Relaxed structures: I4/mmm Ca4Sb2O(001) on Fm-3m SrTe(100)

5 cells of Ca4Sb2O(001) on 5 of SrTe(100), with [210] along [01-3]; the film is strained by +0.9% and +0.9% in the plane and −0.3% along its normal. The learned potential PET-MAD placed the film on the substrate, for up to three pairs of terminations. DFT then relaxed up to 6 Å on each side of the interface, with the rest of the substrate held and the rest of the film rigid, and the same atoms of each slab alone.

The interface (60 Ca, 15 O, 30 Sb, 30 Sr and 30 Te atoms), relaxed in r2SCAN+rVV10:
165
Lattice="4.723 9.446 0 -9.446 4.723 0 0 0 56" pbc="T T F"
Te -9.442 4.727 7.332
Te -4.719 4.727 7.332
Te 0.004 4.727 7.332
Te -4.719 9.45 7.332
Te 0.004 9.45 7.332
Sr -2.355 2.364 7.458
Sr -7.078 7.087 7.458
Sr -2.355 7.087 7.458
Sr 2.368 7.087 7.458
Sr -2.355 11.81 7.458
Te -2.358 2.365 10.717
Sr -9.439 4.728 10.674
Sr -4.716 4.728 10.674
Sr 0.007 4.728 10.674
Te -7.081 7.089 10.717
Te -2.358 7.089 10.717
Te 2.365 7.089 10.717
Sr -4.716 9.45 10.674
Sr 0.007 9.45 10.674
Te -2.358 11.812 10.717
Te 0 0 14.024
Sr -2.361 2.361 14.024
Te -4.723 4.723 14.024
Te 0 4.723 14.024
Sr -7.085 7.085 14.024
Sr -2.361 7.085 14.024
Sr 2.361 7.085 14.024
Te -4.723 9.446 14.024
Te 0 9.446 14.024
Sr -2.362 11.808 14.024
Sr 0 0 17.364
Te -2.361 2.361 17.364
Sr -4.723 4.723 17.364
Sr 0 4.723 17.364
Te -7.085 7.085 17.364
Te -2.361 7.085 17.364
Te 2.361 7.085 17.364
Sr -4.723 9.446 17.364
Sr 0 9.446 17.364
Te -2.362 11.808 17.364
Te -0.01 0.035 20.695
Sr -2.399 2.337 20.708
Te -4.693 4.731 20.693
Te 0.001 4.72 20.652
Sr -7.059 7.045 20.708
Sr -2.38 7.121 20.708
Sr 2.4 7.105 20.71
Te -4.754 9.435 20.691
Te 0.011 9.416 20.691
Sr -2.363 11.802 20.652
Sr -0.002 4.716 23.786
Te -2.365 11.802 23.851
Sr -4.669 4.68 24.012
Sr -9.412 4.785 24.022
Sr -0.032 9.385 24.025
Sr -4.782 9.48 24.021
Te -2.424 2.339 24.082
Te -7.059 7.028 24.084
Te -2.381 7.146 24.086
Te 2.418 7.103 24.083
Ca -3.667 1.986 27.349
Ca -6.659 5.784 27.342
Ca -2.734 8.436 27.339
Ca 3.721 7.502 27.354
Ca 0.022 4.758 27.583
Sb -0.421 1.409 27.66
Sb -3.316 5.196 27.661
Sb 0.47 8.094 27.655
Sb -6.078 9.026 27.658
Sb -2.333 11.833 27.742
O -3.734 1.919 29.924
Ca -5.192 3.806 29.932
Ca -8.474 4.254 29.928
O 0.027 4.75 29.886
O -6.59 5.712 29.926
Ca -4.696 7.107 29.943
O 3.785 7.579 29.919
O -2.805 8.509 29.942
Ca 2.387 9.47 29.935
Ca -0.92 9.966 29.932
Ca -4.196 10.415 29.931
Ca -1.887 3.314 29.982
Ca 1.942 6.177 29.981
Ca -1.407 6.664 29.987
Ca -7.991 7.555 29.975
Sb -0.446 1.445 32.204
Sb -3.28 5.223 32.204
Sb 0.499 8.057 32.204
Sb -6.113 9.002 32.204
Sb -2.335 11.836 32.204
Ca -3.752 1.917 32.625
Ca 0.026 4.75 32.625
Ca -6.586 5.695 32.625
Ca -2.808 8.529 32.625
Ca -5.642 12.307 32.625
Ca -0.447 1.445 35.379
Ca -3.28 5.223 35.379
Ca 0.498 8.057 35.379
Ca -6.114 9.002 35.379
Ca -2.336 11.836 35.379
Sb -3.753 1.917 35.802
Sb 0.025 4.751 35.802
Sb -6.587 5.696 35.802
Sb -2.808 8.53 35.802
Sb -5.642 12.308 35.802
O -0.446 1.446 38.052
Ca -1.864 3.334 38.053
Ca -5.169 3.806 38.054
Ca -8.476 4.279 38.053
O -3.28 5.224 38.052
Ca 1.915 6.168 38.053
Ca -1.391 6.64 38.054
Ca -4.697 7.113 38.053
Ca -8.003 7.585 38.054
O 0.498 8.058 38.052
O -6.114 9.002 38.052
Ca 2.388 9.474 38.054
Ca -0.919 9.947 38.053
Ca -4.224 10.418 38.054
O -2.336 11.836 38.052
Sb -3.752 1.917 40.305
Sb 0.027 4.751 40.305
Sb -6.586 5.696 40.305
Sb -2.807 8.53 40.305
Sb -5.641 12.308 40.305
Ca -0.446 1.444 40.727
Ca -3.28 5.223 40.727
Ca 0.498 8.056 40.727
Ca -6.114 9.001 40.727
Ca -2.335 11.835 40.727
Ca -3.753 1.917 43.481
Ca 0.026 4.751 43.481
Ca -6.587 5.696 43.481
Ca -2.808 8.53 43.481
Ca -5.642 12.308 43.481
Sb -0.447 1.445 43.904
Sb -3.281 5.223 43.904
Sb 0.498 8.057 43.904
Sb -6.114 9.002 43.904
Sb -2.336 11.836 43.904
O -3.752 1.916 46.218
Ca -1.862 3.332 46.159
Ca -5.17 3.804 46.159
Ca -8.474 4.277 46.159
O 0.026 4.749 46.218
O -6.586 5.694 46.218
Ca 1.916 6.166 46.159
Ca -1.391 6.638 46.159
Ca -4.696 7.11 46.159
Ca -8.003 7.582 46.159
O -2.807 8.528 46.218
Ca 2.387 9.472 46.159
Ca -0.917 9.944 46.159
Ca -4.225 10.416 46.159
O -5.641 12.306 46.218
Sb -0.447 1.444 48.435
Sb -3.281 5.223 48.435
Sb 0.498 8.057 48.435
Sb -6.115 9.001 48.435
Sb -2.336 11.835 48.435
Ca -3.751 1.915 48.668
Ca 0.028 4.749 48.668
Ca -6.585 5.693 48.668
Ca -2.806 8.527 48.668
Ca -5.64 12.305 48.668

The strained slab of I4/mmm Ca4Sb2O(001) alone (60 Ca, 15 O and 30 Sb atoms), relaxed in r2SCAN+rVV10:
105
Lattice="4.723 9.446 0 -9.446 4.723 0 0 0 34.56" pbc="T T F"
Ca -3.751 1.914 6.663
Ca 0.028 4.75 6.662
Ca -6.583 5.693 6.662
Ca -2.807 8.527 6.661
Ca -5.638 12.304 6.663
Sb -0.447 1.445 6.894
Sb -3.28 5.223 6.894
Sb 0.497 8.055 6.894
Sb -6.114 9.001 6.895
Sb -2.335 11.834 6.893
O -3.751 1.915 9.107
O 0.027 4.75 9.11
O -6.585 5.693 9.109
O -2.807 8.528 9.111
O -5.641 12.305 9.107
Ca -1.861 3.332 9.171
Ca -5.169 3.804 9.171
Ca -8.474 4.277 9.171
Ca 1.917 6.166 9.172
Ca -1.39 6.638 9.172
Ca -4.694 7.111 9.173
Ca -8.002 7.582 9.171
Ca 2.389 9.471 9.171
Ca -0.917 9.943 9.172
Ca -4.222 10.415 9.173
Sb -0.446 1.445 11.435
Sb -3.28 5.223 11.435
Sb 0.499 8.057 11.435
Sb -6.113 9.002 11.435
Sb -2.335 11.836 11.435
Ca -3.752 1.917 11.856
Ca 0.026 4.75 11.856
Ca -6.586 5.695 11.856
Ca -2.808 8.529 11.856
Ca -5.642 12.307 11.856
Ca -0.447 1.445 14.611
Ca -3.28 5.223 14.611
Ca 0.498 8.057 14.611
Ca -6.114 9.002 14.611
Ca -2.336 11.836 14.611
Sb -3.753 1.917 15.033
Sb 0.025 4.751 15.033
Sb -6.587 5.696 15.033
Sb -2.808 8.53 15.033
Sb -5.642 12.308 15.033
O -0.446 1.446 17.284
Ca -1.864 3.334 17.284
Ca -5.169 3.806 17.286
Ca -8.476 4.279 17.284
O -3.28 5.224 17.284
Ca 1.915 6.168 17.284
Ca -1.391 6.64 17.286
Ca -4.697 7.113 17.284
Ca -8.003 7.585 17.286
O 0.498 8.058 17.284
O -6.114 9.002 17.284
Ca 2.388 9.474 17.286
Ca -0.919 9.947 17.284
Ca -4.224 10.418 17.286
O -2.336 11.836 17.284
Sb -3.752 1.917 19.537
Sb 0.027 4.751 19.537
Sb -6.586 5.696 19.537
Sb -2.807 8.53 19.537
Sb -5.641 12.308 19.537
Ca -0.446 1.444 19.958
Ca -3.28 5.223 19.958
Ca 0.498 8.056 19.958
Ca -6.114 9.001 19.958
Ca -2.335 11.835 19.958
Ca -3.753 1.917 22.712
Ca 0.026 4.751 22.712
Ca -6.587 5.696 22.712
Ca -2.808 8.53 22.712
Ca -5.642 12.308 22.712
Sb -0.447 1.445 23.135
Sb -3.281 5.223 23.135
Sb 0.498 8.057 23.135
Sb -6.114 9.002 23.135
Sb -2.336 11.836 23.135
O -3.752 1.916 25.45
Ca -1.862 3.332 25.391
Ca -5.17 3.804 25.39
Ca -8.474 4.277 25.391
O 0.026 4.749 25.45
O -6.586 5.694 25.45
Ca 1.916 6.166 25.391
Ca -1.391 6.638 25.39
Ca -4.696 7.11 25.391
Ca -8.003 7.582 25.39
O -2.807 8.528 25.45
Ca 2.387 9.472 25.39
Ca -0.917 9.944 25.391
Ca -4.225 10.416 25.39
O -5.641 12.306 25.45
Sb -0.447 1.444 27.666
Sb -3.281 5.223 27.666
Sb 0.498 8.057 27.666
Sb -6.115 9.001 27.666
Sb -2.336 11.835 27.666
Ca -3.751 1.915 27.899
Ca 0.028 4.749 27.899
Ca -6.585 5.693 27.899
Ca -2.806 8.527 27.899
Ca -5.64 12.305 27.899
